Relaxed point defects in P2Hg4Se3 (P2221)

Each is one defect in a periodic cell, named by the atoms that it adds and removes. Nearby atoms may have rearranged, and its site needn't be the most stable one. Unless it was free, the lattice is the bulk crystal's, which may come from another functional.

One interstitial Hg atom (Hg33P16Se24, charge -4), loosely relaxed in r2SCAN:
73
Lattice="0 11.9602 0 0 5.9801 -11.3977 -14.1748 0 0" pbc="T T T"
Hg -8.998 17.861 -11.359
Hg -13.317 15.064 -11.201
P -13.421 12.686 -10.509
P -13.423 6.676 -10.387
Se -10.302 10.251 -10.248
Se -10.493 16.079 -10.12
Se -3.89 10.085 -9.951
Se -7.115 13.248 -9.863
Se -3.885 16.046 -9.942
Se -7.152 7.199 -9.848
P -1.194 6.598 -9.435
P -1.164 12.589 -9.403
Hg -12.667 9.063 -8.843
Hg -11.399 12.158 -8.835
Hg -5.025 5.95 -8.562
Hg -8.64 8.987 -8.57
Hg -5.062 11.965 -8.551
Hg -1.309 14.923 -8.573
Hg -8.619 15.004 -8.57
Hg -11.652 5.843 -8.547
Hg -1.552 8.918 -8.465
P -1.195 5.259 -7.635
P -1.157 11.283 -7.594
Se -7.133 4.68 -7.173
Se -7.114 10.664 -7.21
Se -3.872 13.838 -7.174
Se -3.944 7.794 -7.102
Se -10.396 7.629 -7.038
Se -10.538 13.768 -7.038
P -13.399 5.198 -6.65
P -13.366 11.28 -6.587
Hg -13.228 8.895 -5.843
Hg -9.03 11.955 -5.81
Hg -9.055 5.837 -5.671
Hg -13.176 14.875 -5.678
Hg -5.809 3.061 -5.629
Hg -5.872 9.058 -5.569
Hg -2.928 11.999 -5.601
Hg -2.723 6.077 -5.5
P -13.366 6.585 -4.89
P -13.411 12.582 -4.755
Se -10.434 10.172 -4.507
Se -10.56 4.142 -4.321
Se -7.193 13.254 -4.275
Se -7.203 7.243 -4.229
Se -3.877 4.116 -4.137
Se -3.897 10.099 -4.122
P -1.049 6.861 -3.743
P -1.151 12.649 -3.681
Hg -5.154 6.042 -2.897
Hg -13.29 9.008 -2.852
Hg -8.647 9.004 -2.879
Hg -11.491 11.869 -2.854
Hg -5.199 12.002 -2.875
Hg -8.647 2.956 -2.841
Hg -1.068 3.028 -2.804
Hg -11.615 5.89 -2.707
P -1.096 5.42 -2.063
P -1.069 11.158 -2.025
Se -3.835 7.882 -1.574
Se -3.869 1.827 -1.499
Se -7.064 4.6 -1.511
Se -7.135 10.637 -1.47
Se -10.441 1.694 -1.288
Se -10.43 7.773 -1.313
P -13.424 5.332 -0.88
Hg -13.186 2.671 -0.767
P -13.411 11.347 -0.812
Hg -2.979 5.865 -0.186
Hg -8.829 6.071 -0.189
Hg -2.791 11.713 -0.237
Hg -5.867 2.778 -0.051
Hg -5.825 8.831 -0.094

One interstitial P atom (Hg32P17Se24, charge +1), relaxed in r2SCAN:
73
Lattice="0 11.9602 0 0 5.9801 -11.3977 -14.1748 0 0" pbc="T T T"
Hg -9.145 6.086 -11.366
Hg -13.051 8.997 -11.393
Hg -5.614 14.836 -11.319
Hg -2.916 6.06 -11.051
P -13.092 6.675 -10.513
Se -3.357 9.607 -10.459
P -13.218 12.665 -10.497
Se -10.431 10.119 -10.065
Se -10.411 16.093 -10.085
Se -7.136 13.164 -10.02
Se -7.157 7.156 -9.788
Se -3.704 16.002 -9.765
P -1 12.65 -9.429
P -0.784 6.67 -9.321
Hg -8.502 9.061 -8.557
Hg -11.243 12.024 -8.555
Hg -8.423 14.955 -8.631
Hg -11.014 5.962 -8.451
Hg -0.963 8.999 -8.528
Hg -1.032 14.968 -8.534
Hg -5.101 5.847 -8.399
Hg -5.667 12.305 -7.978
P -0.772 5.297 -7.596
P -0.96 11.298 -7.628
Se -3.744 7.887 -7.409
Se -3.744 13.783 -7.212
Se -7.056 4.615 -7.077
Se -10.398 13.893 -7.044
Se -10.372 7.875 -6.932
Se -7.173 10.544 -6.892
P -13.176 11.292 -6.604
P -13.049 5.282 -6.503
Hg -2.756 6.008 -5.915
Hg -8.931 6.026 -5.702
Hg -5.557 8.773 -5.705
Hg -12.974 8.991 -5.718
Hg -12.992 2.998 -5.588
Hg -2.871 12.004 -5.59
Hg -9.145 12.111 -5.616
Hg -5.633 3 -5.514
P -13.121 6.707 -4.782
P -13.169 12.631 -4.802
Se -10.347 4.17 -4.419
Se -3.638 4.266 -4.26
Se -10.38 10.151 -4.347
Se -7.057 7.274 -4.2
Se -3.684 10.024 -4.166
Se -7.076 13.187 -4.249
P -0.902 6.721 -3.766
P -0.934 12.686 -3.761
Hg -8.409 3.053 -2.952
Hg -11.139 6.092 -2.941
Hg -4.985 6.057 -2.908
Hg -1.013 9.029 -2.877
Hg -0.977 3.031 -2.842
Hg -8.428 9.06 -2.849
Hg -5.213 11.541 -2.752
Hg -11.287 11.946 -2.755
Se -4.602 2.089 -2.056
P -0.873 5.35 -2.008
P -1.025 11.333 -1.972
Se -7.132 4.872 -1.5
Se -3.694 7.866 -1.496
Se -10.375 1.931 -1.345
Se -10.433 7.913 -1.313
Se -7.118 10.607 -1.215
P -13.142 5.337 -0.886
P -13.248 11.312 -0.901
P -2.769 2.247 -0.757
Hg -6.434 2.88 -0.084
Hg -2.808 5.932 -0.078
Hg -9.191 5.964 -0.09
Hg -13.068 8.993 -0.014

One interstitial P atom (Hg32P17Se24, charge +3), relaxed in r2SCAN:
73
Lattice="0 11.9602 0 0 5.9801 -11.3977 -14.1748 0 0" pbc="T T T"
Hg -3.264 5.976 -11.382
Hg -3.047 11.985 -11.361
Hg -5.823 15.025 -11.382
Hg -5.792 8.904 -11.34
P -12.173 17.898 -11.344
Hg -13.338 9.215 -11.12
P -13.356 12.608 -10.483
Se -11.007 16.374 -10.219
Se -10.469 10.109 -10.082
Se -7.023 13.124 -10.068
Se -3.747 10.036 -9.893
P -13.119 7.205 -9.77
Se -3.767 16.027 -9.844
Se -7.069 7.308 -9.732
P -1.088 12.645 -9.366
P -0.994 6.625 -9.283
Hg -11.265 12.053 -8.622
Hg -8.644 9.043 -8.466
Hg -4.986 11.916 -8.526
Hg -4.937 5.882 -8.385
Hg -1.482 8.924 -8.393
Hg -8.028 14.707 -8.382
Hg -1.115 14.93 -8.402
Hg -11.118 5.953 -8.124
P -0.981 11.25 -7.613
P -0.968 5.277 -7.493
Se -10.41 14.042 -7.259
Se -7.065 10.75 -7.225
Se -3.793 13.834 -7.236
Se -7.083 4.726 -7.085
Se -3.883 7.841 -7.073
Se -10.18 7.755 -6.652
P -13.173 11.261 -6.672
P -13.199 5.328 -6.47
Hg -8.972 12.235 -5.953
Hg -2.77 11.953 -5.767
Hg -13 3.029 -5.669
Hg -5.668 2.989 -5.682
Hg -12.958 8.994 -5.673
Hg -6.06 8.951 -5.697
Hg -2.769 6.036 -5.579
Hg -8.963 5.718 -5.41
P -13.228 12.67 -4.915
P -13.177 6.716 -4.706
Se -10.186 10.201 -4.717
Se -3.87 10.097 -4.328
Se -7.09 13.222 -4.274
Se -10.417 3.916 -4.102
Se -3.798 4.125 -4.136
Se -7.07 7.199 -4.123
P -0.98 12.706 -3.867
P -0.984 6.741 -3.752
Hg -11.301 11.968 -3.285
Hg -1.149 3.061 -2.993
Hg -8.038 3.257 -2.998
Hg -1.519 9.066 -2.99
Hg -4.943 12.036 -2.989
Hg -8.673 8.924 -2.928
Hg -11.3 5.93 -2.775
Hg -4.977 6.044 -2.833
P -1.008 11.354 -2.075
P -1.109 5.333 -2.011
Se -7.03 10.605 -1.671
P -13.144 10.761 -1.594
Se -3.779 1.899 -1.525
Se -3.764 7.923 -1.458
Se -7.007 4.806 -1.292
Se -10.461 7.839 -1.284
Se -10.824 1.402 -1.051
P -13.371 5.329 -0.91
Hg -13.339 8.714 -0.286
Hg -8.411 0.232 -0.224
Hg -9.129 5.968 -0.009

One interstitial P atom (Hg32P17Se24, charge -1), relaxed in r2SCAN:
73
Lattice="0 11.9602 0 0 5.9801 -11.3977 -14.1748 0 0" pbc="T T T"
Hg -9.034 17.925 -11.391
Hg -2.472 17.924 -11.378
Hg -5.596 8.952 -11.334
Hg -2.999 12.092 -11.251
Hg -5.691 15.077 -11.338
Hg -13.269 8.976 -11.188
P -0.045 17.229 -10.94
P -13.172 12.579 -10.71
Se -10.466 10.079 -10.113
Se -10.546 16.149 -10.136
Se -7.085 7.26 -9.986
Se -7.103 13.295 -10.001
Se -3.753 16.154 -9.856
P -13.341 6.917 -9.847
Se -3.734 10.153 -9.764
P -0.865 12.86 -9.537
Hg -0.797 15.273 -8.856
P -1.118 7.003 -8.834
Hg -8.535 15.071 -8.711
Hg -5.107 5.999 -8.575
Hg -8.531 8.895 -8.572
Hg -11.137 6.056 -8.495
Hg -10.931 11.977 -8.54
Hg -5.189 12.023 -8.527
Hg -1.227 9.327 -8.172
P -0.904 11.674 -7.637
P -0.971 5.354 -7.363
Se -3.852 13.903 -7.294
Se -7.134 4.712 -7.182
Se -7.159 10.687 -7.211
Se -3.898 7.789 -7.091
Se -10.35 13.873 -7.003
Se -10.333 7.833 -6.858
P -13.116 11.358 -6.659
P -13.145 5.355 -6.495
Hg -5.868 14.871 -5.791
Hg -12.981 3.049 -5.678
Hg -2.981 5.805 -5.684
Hg -5.943 8.924 -5.746
Hg -8.963 12.014 -5.683
Hg -3.053 12.124 -5.668
Hg -8.994 5.894 -5.636
Hg -13.119 9.05 -5.645
P -13.122 12.693 -4.882
P -13.184 6.698 -4.717
Se -10.386 10.133 -4.432
Se -10.393 4.076 -4.336
Se -3.966 10.143 -4.297
Se -7.097 7.197 -4.186
Se -7.1 13.234 -4.177
Se -3.945 4.021 -4.115
P -0.957 12.647 -4.042
P -1.018 6.479 -3.846
Hg -1.384 8.824 -3.302
Hg -1.274 2.902 -2.96
Hg -8.47 8.988 -2.886
Hg -11.122 11.995 -2.868
Hg -11.3 5.9 -2.792
Hg -5.051 6.003 -2.803
Hg -5.072 11.971 -2.754
Hg -8.516 2.947 -2.728
P -1.08 11.093 -2.499
P -1.092 5.195 -2.018
Se -3.757 7.88 -1.508
P -13.313 10.903 -1.497
Se -3.677 1.755 -1.409
Se -7.015 4.628 -1.396
Se -7.115 10.696 -1.441
Se -10.297 7.735 -1.301
Se -10.509 1.846 -1.21
P -13.314 5.141 -0.993
Hg -13.063 8.581 -0.762
Hg -8.93 5.865 -0.007

One interstitial P atom (Hg32P17Se24, charge -3), relaxed in r2SCAN:
73
Lattice="0 11.9602 0 0 5.9801 -11.3977 -14.1748 0 0" pbc="T T T"
Hg -5.777 14.954 -11.386
Hg -2.83 6.068 -11.264
Hg -5.718 9.065 -11.325
Hg -8.966 17.703 -11.274
P -13.177 6.344 -10.435
P -13.34 12.708 -10.413
Se -7.111 7.278 -9.994
Se -7.104 13.204 -9.986
Se -10.357 15.929 -10.037
Se -10.339 10.238 -9.876
Se -3.796 10.171 -9.826
Se -3.882 16.133 -9.839
P -0.902 6.677 -9.488
P -1.126 12.796 -9.412
Hg -0.475 9.152 -8.813
Hg -11.432 5.735 -8.481
Hg -5.186 6.045 -8.522
Hg -5.146 12.001 -8.534
Hg -1.286 15.069 -8.521
Hg -8.391 8.941 -8.442
Hg -8.448 14.797 -8.43
Hg -11.612 11.841 -8.268
P -1.054 5.384 -7.626
P -1.057 11.41 -7.642
Se -3.828 7.892 -7.273
Se -3.863 13.893 -7.217
Se -7.122 4.683 -7.129
Se -10.337 7.65 -7.09
Se -7.077 10.707 -7.045
Se -10.425 13.803 -6.948
P -13.299 5.28 -6.557
Hg -13.061 8.675 -6.576
P -13.4 11.35 -6.454
Hg -2.89 11.881 -5.86
Hg -9.048 5.876 -5.657
Hg -2.902 6.041 -5.714
Hg -5.728 8.879 -5.695
Hg -9.089 11.951 -5.677
Hg -5.692 3.094 -5.625
Hg -13.164 3.06 -5.549
P -13.248 6.74 -4.854
P -13.311 12.737 -4.697
Se -10.474 10.084 -4.459
Se -10.462 4.126 -4.274
Se -7.09 13.261 -4.283
Se -7.156 7.267 -4.228
Se -3.824 10.188 -4.18
Se -3.809 4.216 -4.104
P -1.02 6.805 -3.902
P -1.082 12.729 -3.638
Hg -8.309 3.22 -3.016
Hg -1.189 9.071 -2.991
Hg -11.58 6.044 -2.903
Hg -8.553 9.085 -2.926
Hg -11.532 11.828 -2.856
Hg -5.092 12.074 -2.854
Hg -5.128 6.1 -2.848
Hg -0.93 2.839 -2.29
P -1.157 5.482 -2.125
P -1.051 11.279 -1.926
Se -10.08 1.584 -1.468
Se -3.792 1.899 -1.463
Se -3.817 7.951 -1.534
Se -7.059 10.676 -1.484
Se -7.097 4.786 -1.37
Se -10.45 7.795 -1.376
P -13.517 5.491 -0.886
P -13.261 11.161 -0.932
Hg -12.007 2.555 -0.079
Hg -2.933 5.963 -0.093
Hg -13.018 8.892 -0.082
P -0.031 3.641 -0.003
Hg -9.15 6.009 -0.003

One interstitial P atom (Hg32P17Se24, charge +2, atomic moments summing to 0.6 μB), relaxed in r2SCAN:
73
Lattice="0 11.9602 0 0 5.9801 -11.3977 -14.1748 0 0" pbc="T T T"
Hg -13.072 8.992 -11.379
Hg -5.644 14.867 -11.388
Hg -9.123 6.125 -11.303
Hg -2.732 12.009 -11.292
Hg -2.746 6 -11.181
P -13.101 6.67 -10.496
P -13.189 12.649 -10.512
Se -3.44 9.632 -10.385
Se -10.431 10.094 -10.053
Se -10.397 16.106 -10.093
Se -7.132 13.19 -10.047
Se -3.684 16.003 -9.87
Se -7.067 7.175 -9.818
P -0.947 12.639 -9.418
P -0.806 6.65 -9.337
Hg -8.423 14.956 -8.628
Hg -8.508 8.982 -8.542
Hg -1.017 8.979 -8.544
Hg -11.185 11.992 -8.522
Hg -1.076 14.963 -8.546
Hg -4.977 5.814 -8.431
Hg -11.018 5.948 -8.433
Hg -5.649 12.336 -8.024
P -0.832 5.278 -7.588
P -0.974 11.27 -7.628
Se -3.703 7.822 -7.334
Se -3.733 13.812 -7.222
Se -7.045 4.68 -7.148
Se -10.382 13.884 -7.029
Se -10.364 7.86 -6.913
Se -7.157 10.559 -6.949
P -13.197 11.291 -6.589
P -13.081 5.273 -6.532
Hg -5.582 8.793 -5.756
Hg -8.917 6.011 -5.675
Hg -2.7 6.067 -5.709
Hg -13.021 8.986 -5.718
Hg -13.009 2.977 -5.634
Hg -5.636 3.109 -5.588
Hg -9.152 12.045 -5.642
Hg -2.917 11.996 -5.628
P -13.11 6.692 -4.799
P -13.186 12.628 -4.786
Se -10.352 4.154 -4.433
Se -10.389 10.123 -4.347
Se -7.081 13.258 -4.331
Se -3.679 4.207 -4.165
Se -7.04 7.288 -4.207
Se -3.682 10.021 -4.19
P -0.875 6.712 -3.747
P -0.964 12.684 -3.746
Hg -5.461 11.474 -3.055
Hg -8.44 3.032 -2.919
Hg -0.987 3.038 -2.854
Hg -11.081 6.067 -2.93
Hg -4.996 6.075 -2.882
Hg -1.07 9.018 -2.85
Hg -8.439 9.03 -2.824
Hg -11.192 11.952 -2.765
Se -4.519 2.03 -2.009
P -0.899 5.349 -1.977
P -0.999 11.327 -1.944
Se -7.16 4.901 -1.532
Se -3.68 7.826 -1.462
Se -10.381 1.934 -1.319
Se -10.437 7.904 -1.306
Se -7.136 10.651 -1.244
P -13.141 5.321 -0.897
P -13.22 11.306 -0.885
P -2.788 2.34 -0.695
Hg -6.498 3.025 -0.02
Hg -9.212 5.969 -0.04
Hg -13.076 8.986 -0.002

One interstitial Se atom (Hg32P16Se25, charge +2), loosely relaxed in r2SCAN:
73
Lattice="0 11.9602 0 0 5.9801 -11.3977 -14.1748 0 0" pbc="T T T"
Hg -2.956 12.073 -11.328
P -12.765 6.606 -11.04
P -13.241 12.689 -10.587
Se -10.348 16.009 -10.268
Se -10.523 10.006 -10.163
Se -7.162 7.251 -10.073
Se -7.107 13.142 -10.124
Se -3.916 10.14 -9.968
Se -0.379 5.715 -9.912
Se -3.709 16.047 -9.816
P -0.984 12.69 -9.48
Hg -5.359 5.811 -8.755
Hg -8.233 15.032 -8.803
Hg -10.662 5.957 -8.725
Hg -8.507 9.028 -8.68
Hg -11.332 11.921 -8.67
Hg -5.135 12.066 -8.602
Hg -1.135 14.826 -8.261
Hg -2.15 9.304 -7.924
P -0.308 6.556 -7.803
P -0.986 11.431 -7.628
Se -7.086 10.671 -7.264
Se -10.229 13.761 -7.284
Se -3.94 7.596 -7.19
Se -3.872 13.894 -7.243
Se -7.192 4.735 -7.128
Se -10.519 7.816 -7.088
P -1.148 4.841 -6.749
P -13.206 11.287 -6.678
P -13.211 5.312 -6.423
Hg -9.09 11.855 -5.893
Hg -5.745 3.141 -5.664
Hg -9.088 6.125 -5.68
Hg -5.81 9.104 -5.673
Hg -13.045 9.052 -5.643
Hg -2.867 12.169 -5.644
Hg -12.025 14.791 -5.474
Hg -3.106 6.079 -5.319
P -13.149 12.653 -4.914
P -13.265 6.768 -4.688
Se -10.322 9.984 -4.554
Se -7.11 13.181 -4.478
Se -7.049 7.249 -4.34
Se -3.755 10.131 -4.3
Se -10.24 4.28 -4.194
Se -3.968 4.106 -3.937
P -0.906 12.763 -3.901
P -1.057 6.781 -3.717
Hg -11.205 11.881 -3.086
Hg -5.165 12.022 -3.078
Hg -1.086 3.084 -2.974
Hg -1.211 9.119 -2.963
Hg -8.432 8.931 -2.895
Hg -8.226 2.807 -2.807
Hg -11.522 6.114 -2.848
Hg -5.242 6.075 -2.681
P -0.963 11.404 -2.111
P -1.087 5.361 -1.987
Se -3.766 1.826 -1.636
Se -10.344 1.763 -1.498
Se -3.746 7.901 -1.547
Se -6.98 10.635 -1.542
Se -7.172 4.704 -1.407
Se -10.359 7.846 -1.349
P -13.079 11.204 -1.343
P -13.317 5.346 -0.972
Hg -13.155 2.969 -0.293
Hg -8.966 11.854 -0.284
Hg -5.757 2.891 -0.163
Hg -13.027 8.974 -0.217
Hg -9.224 5.879 -0.077
Hg -3.373 11.868 -0.103
Hg -5.718 8.932 -0.022

One interstitial Se atom (Hg32P16Se25, charge +4), loosely relaxed in r2SCAN:
73
Lattice="0 11.9602 0 0 5.9801 -11.3977 -14.1748 0 0" pbc="T T T"
Hg -2.889 11.981 -11.383
Hg -13.122 8.933 -11.33
Hg -5.75 14.959 -11.321
P -13.279 6.601 -10.508
P -13.184 12.622 -10.528
Se -7.103 7.173 -10.112
Se -10.419 15.978 -10.061
Se -3.713 10.059 -9.892
Se -7.002 13.21 -9.832
Se -3.785 16.071 -9.833
Se -10.467 9.742 -9.647
P -1.066 6.667 -9.484
P -0.949 12.64 -9.456
Hg -5.023 6.116 -8.673
Hg -11.292 12.061 -8.741
Hg -1.117 8.976 -8.573
Hg -7.505 9.121 -8.623
Hg -1.107 14.95 -8.594
Hg -4.848 11.966 -8.543
Hg -8.461 14.927 -8.514
Hg -11.672 5.397 -8.398
Se -11.253 8.306 -7.953
P -1.106 5.304 -7.707
P -1.02 11.292 -7.669
Se -7.045 4.741 -7.243
Se -3.756 7.888 -7.228
Se -3.692 13.89 -7.216
Se -10.499 13.797 -7.05
Se -6.952 10.928 -7.02
P -13.367 5.306 -6.582
P -13.254 11.229 -6.6
Se -9.687 8.26 -6.204
Hg -5.724 3.043 -5.765
Hg -13.039 14.942 -5.763
Hg -3.113 5.942 -5.731
Hg -5.684 9.036 -5.703
Hg -13.375 8.978 -5.632
Hg -3.137 12.006 -5.62
Hg -9.118 12.08 -5.635
Hg -8.545 5.437 -5.228
P -13.404 12.639 -4.871
P -13.223 6.675 -4.788
Se -10.33 9.918 -4.645
Se -10.49 4.041 -4.344
Se -7.077 13.239 -4.338
Se -3.77 4.065 -4.163
Se -6.971 7.279 -4.211
Se -3.774 10.073 -4.11
P -0.993 6.604 -3.723
P -1.102 12.634 -3.683
Hg -11.704 12.642 -3.085
Hg -5.16 11.947 -2.867
Hg -8.445 2.838 -2.785
Hg -1.118 2.98 -2.786
Hg -11.126 5.9 -2.765
Hg -4.919 5.981 -2.81
Hg -1.152 8.917 -2.842
Hg -8.389 8.959 -2.802
P -0.954 5.275 -1.914
P -1.046 11.223 -1.94
Se -3.767 1.838 -1.604
Se -7.003 4.618 -1.53
Se -3.767 7.879 -1.471
Se -7.103 10.701 -1.387
Se -10.39 1.797 -1.297
Se -10.406 7.85 -1.32
P -13.172 5.244 -0.876
P -13.263 11.265 -0.922
Hg -8.501 6.398 -0.404
Hg -9.208 11.778 -0.089
Hg -3.047 11.899 -0.064
Hg -5.617 2.953 -0.04
Hg -13.102 8.964 -0.021

One interstitial Se atom (Hg32P16Se25, charge -2), loosely relaxed in r2SCAN:
73
Lattice="0 11.9602 0 0 5.9801 -11.3977 -14.1748 0 0" pbc="T T T"
Hg -5.718 9.019 -11.35
Hg -8.941 11.94 -11.377
Hg -13.153 14.946 -11.357
Se -13.753 9.308 -11.321
Hg -2.951 11.977 -11.323
Hg -5.695 14.978 -11.301
Hg -2.895 6.084 -11.215
Hg -8.788 17.755 -11.211
P -13.3 6.706 -10.501
P -13.283 12.68 -10.447
Se -10.438 10.164 -10.149
Se -10.414 16.084 -10.022
Se -7.034 7.32 -9.856
Se -7.07 13.265 -9.889
Se -3.789 10.127 -9.776
Se -3.737 16.078 -9.779
P -1.029 12.674 -9.357
P -0.938 6.619 -9.331
Hg -11.47 6.202 -8.78
Hg -0.957 9.03 -8.714
Hg -8.517 9.134 -8.637
Hg -5.061 6.012 -8.491
Hg -11.084 11.963 -8.495
Hg -5.132 11.975 -8.454
Hg -8.55 14.93 -8.491
Hg -1.167 14.93 -8.364
P -1.026 11.246 -7.612
P -0.98 5.279 -7.492
Se -7.049 4.694 -7.191
Se -3.769 7.866 -7.188
Se -3.777 13.836 -7.152
Se -10.435 7.851 -7.092
Se -7.112 10.695 -7.064
Se -10.427 13.804 -6.876
P -13.255 11.266 -6.573
P -13.188 5.268 -6.499
Hg -8.925 6.121 -5.86
Hg -5.725 8.936 -5.71
Hg -13.012 8.959 -5.691
Hg -2.905 11.934 -5.664
Hg -13.138 2.972 -5.567
Hg -5.726 3.096 -5.638
Hg -2.808 6.013 -5.647
Hg -9.022 11.969 -5.565
P -13.234 12.579 -4.768
P -13.213 6.665 -4.748
Se -10.153 4.287 -4.444
Se -10.425 10.119 -4.296
Se -7.005 13.233 -4.252
Se -7.072 7.286 -4.219
Se -3.816 4.175 -4.107
Se -3.785 10.088 -4.119
P -1.013 6.746 -3.757
P -1.009 12.677 -3.712
Hg -11.268 6.048 -2.884
Hg -1.146 9.058 -2.872
Hg -8.394 2.982 -2.83
Hg -1.07 3.034 -2.757
Hg -5.055 6.094 -2.816
Hg -8.511 8.902 -2.756
Hg -5.028 12.008 -2.806
Hg -12.294 2.982 -2.615
Hg -11.222 11.736 -2.49
P -1.105 5.413 -1.969
P -1.012 11.336 -1.918
Se -3.74 7.907 -1.452
Se -3.744 1.885 -1.446
Se -7.021 4.742 -1.427
Se -7.005 10.634 -1.448
Se -10.123 1.73 -1.159
Se -10.424 7.8 -1.221
P -13.381 5.414 -0.856
P -13.265 11.26 -0.818

One interstitial Se atom (Hg32P16Se25, charge -4), loosely relaxed in r2SCAN:
73
Lattice="0 11.9602 0 0 5.9801 -11.3977 -14.1748 0 0" pbc="T T T"
Hg -2.728 6.073 -11.264
Hg -13.172 14.841 -11.271
Hg -8.791 17.521 -11.327
P -13.394 6.912 -10.715
Se -10.158 10.168 -10.071
P -13.181 12.618 -10.147
Se -10.494 16.092 -9.968
Se -7.083 7.217 -9.926
Se -3.931 10.252 -9.948
Se -7.176 13.283 -9.917
Se -3.717 15.992 -9.943
Se -13.655 9.706 -9.833
P -0.982 6.675 -9.416
P -0.993 12.52 -9.216
Hg -11.566 6.462 -9.046
Hg -5.121 5.814 -8.722
Hg -11.095 12.076 -8.607
Hg -5.065 12.154 -8.6
Hg -8.282 9.135 -8.546
Hg -1.251 14.852 -8.464
Hg -8.574 15.003 -8.463
Hg -1.881 8.965 -8.344
P -0.99 5.238 -7.71
P -1.011 11.259 -7.358
Se -4.135 7.834 -7.303
Se -10.337 7.827 -7.206
Se -7.015 4.665 -7.122
Se -3.844 13.904 -7.137
Se -7.016 10.804 -7.034
Se -10.371 13.777 -6.841
P -13.2 5.305 -6.713
P -13.215 11.398 -6.474
Hg -8.984 6.042 -5.905
Hg -2.719 6.157 -5.909
Hg -12.743 9.079 -5.811
Hg -13.043 3.064 -5.589
Hg -9.015 11.918 -5.566
Hg -2.671 12.118 -5.608
Hg -5.729 3.042 -5.515
Hg -5.857 9.082 -5.473
P -13.39 6.814 -5.061
P -13.198 12.712 -4.632
Se -10.254 4.304 -4.433
Se -3.64 4.186 -4.289
Se -7.068 7.188 -4.225
Se -10.38 10.111 -4.239
Se -3.844 10.252 -4.168
Se -7.096 13.274 -4.152
P -1.135 6.92 -4.115
P -0.985 12.828 -3.622
Hg -1.233 9.206 -3.278
Hg -11.738 6.256 -3.224
Hg -4.863 6.02 -2.925
Hg -8.597 3.018 -2.776
Hg -5.115 12.075 -2.778
Hg -8.582 8.721 -2.71
Hg -0.999 3.176 -2.564
Hg -12.221 3.084 -2.365
Hg -11.47 11.645 -2.448
P -1.057 11.305 -1.969
Se -6.945 4.71 -1.568
P -0.437 5.396 -1.611
Se -3.616 7.76 -1.485
Se -6.98 10.448 -1.477
Se -3.77 1.885 -1.429
Se -10.574 7.596 -1.331
Se -10.108 1.57 -1.119
P -13.369 11.18 -0.812
P -13.031 4.953 -0.182
Hg -2.458 5.642 -0.178
Hg -8.899 5.893 -0.169
Hg -5.601 8.689 -0.053
Hg -5.838 2.942 -0.019

One interstitial Se atom (Hg32P16Se25, charge -1, atomic moments summing to 0.6 μB), loosely relaxed in r2SCAN:
73
Lattice="0 11.9602 0 0 5.9801 -11.3977 -14.1748 0 0" pbc="T T T"
Hg -5.704 9.015 -11.374
Se -13.733 9.336 -11.373
Hg -8.962 11.948 -11.362
Hg -13.169 14.955 -11.357
Hg -2.954 6.06 -11.253
Hg -3.062 12.002 -11.315
Hg -5.708 14.986 -11.336
Hg -8.729 17.663 -11.111
P -13.291 6.728 -10.517
P -13.307 12.693 -10.435
Se -10.441 10.144 -10.148
Se -10.433 16.059 -10
Se -7.022 7.327 -9.86
Se -7.058 13.264 -9.908
Se -3.773 10.112 -9.777
Se -3.749 16.079 -9.782
P -0.95 6.626 -9.368
P -1.053 12.689 -9.343
Hg -11.471 6.192 -8.778
Hg -1.007 9.005 -8.642
Hg -8.518 9.127 -8.629
Hg -5.079 5.994 -8.475
Hg -11.09 11.96 -8.513
Hg -8.526 14.906 -8.481
Hg -5.138 11.961 -8.449
Hg -1.172 14.957 -8.372
P -1.006 11.264 -7.6
P -0.969 5.313 -7.518
Se -3.777 7.862 -7.19
Se -3.78 13.83 -7.162
Se -7.091 4.691 -7.14
Se -10.428 7.823 -7.079
Se -7.114 10.69 -7.062
Se -10.427 13.799 -6.887
P -13.227 11.291 -6.576
P -13.179 5.294 -6.517
Hg -9.007 6.047 -5.816
Hg -2.802 6.015 -5.657
Hg -5.733 8.94 -5.69
Hg -13.003 8.99 -5.685
Hg -2.876 11.939 -5.668
Hg -13.122 2.981 -5.622
Hg -5.701 3.075 -5.65
Hg -9.045 11.949 -5.579
P -13.204 6.692 -4.764
P -13.202 12.614 -4.768
Se -10.292 4.186 -4.313
Se -10.422 10.089 -4.306
Se -7.015 13.222 -4.281
Se -7.099 7.251 -4.241
Se -3.799 4.178 -4.115
Se -3.792 10.104 -4.123
P -1.009 6.774 -3.79
P -0.98 12.7 -3.723
Hg -11.279 6.123 -2.876
Hg -1.136 9.083 -2.903
Hg -8.325 2.962 -2.81
Hg -1.047 3.077 -2.828
Hg -5.068 6.09 -2.839
Hg -8.479 8.894 -2.758
Hg -5.017 12.049 -2.834
Hg -11.184 11.672 -2.473
Hg -12.205 2.919 -2.386
P -1.114 5.441 -2.013
P -1.007 11.354 -1.929
Se -3.717 1.907 -1.466
Se -3.736 7.916 -1.481
Se -7.004 10.659 -1.474
Se -7.025 4.755 -1.417
Se -10.055 1.666 -1.156
Se -10.414 7.829 -1.206
P -13.405 5.465 -0.872
P -13.263 11.268 -0.825
